Relaxed point defects in YHf2N3 (P-3m1)

Each is one defect in a periodic cell, named by the atoms that it adds and removes. Nearby atoms may have rearranged, and its site needn't be the most stable one. Unless it was free, the lattice is the bulk crystal's, which may come from another functional.

Mn in place of one Hf atom (Hf17MnN27Y9, net moment 4.4 μB), relaxed in PBEsol:
54
Lattice="9.7244 0 0 -4.8622 8.4216 0 4.8622 2.8072 8.039" pbc="T T T"
Y 9.73 0.011 0.032
Y 1.619 2.806 0.031
Y 4.867 2.807 0.007
Y 8.116 2.806 0.032
Y -3.234 5.618 0.008
Y 3.243 5.619 0.007
N 1.67 0.913 1.493
N 4.867 0.942 1.509
N 8.065 0.913 1.493
N 3.249 3.747 1.51
N 6.485 3.747 1.511
N 0.005 3.797 1.493
N 4.867 6.55 1.511
N -1.619 6.551 1.508
N 1.628 6.551 1.509
Mn 9.724 1.872 2.556
Hf 3.212 1.868 2.721
Hf 6.523 1.868 2.722
Hf 1.603 4.655 2.721
Hf 4.866 4.681 2.733
Hf 8.131 4.655 2.722
Hf 0.005 7.488 2.719
Hf 3.259 7.522 2.722
Hf 6.476 7.521 2.722
N 1.666 2.833 4.049
N 4.867 2.809 4.027
N 8.067 2.833 4.048
N 0.005 5.621 4.021
N 3.246 5.617 4.027
N 6.488 5.617 4.027
N -1.613 8.422 4.021
N 1.622 8.422 4.021
N 4.866 8.377 4.048
Hf 9.729 3.724 5.289
Hf 1.632 6.548 5.322
Hf 8.102 6.549 5.322
Hf 0.004 9.368 5.322
Hf 3.265 9.371 5.289
Hf 6.469 9.371 5.289
Hf 3.262 3.755 5.352
Hf 6.472 3.754 5.352
Hf 4.867 6.534 5.352
N 8.11 4.679 6.538
N 11.349 4.68 6.539
N 3.247 7.491 6.539
N 6.486 7.491 6.538
N 9.729 7.489 6.538
N 1.628 10.295 6.539
N 4.867 10.296 6.527
N 8.106 10.295 6.539
N 4.866 4.681 6.563
Y 8.117 2.805 8.019
Y 11.342 2.805 8.019
Y 4.867 8.434 8.019
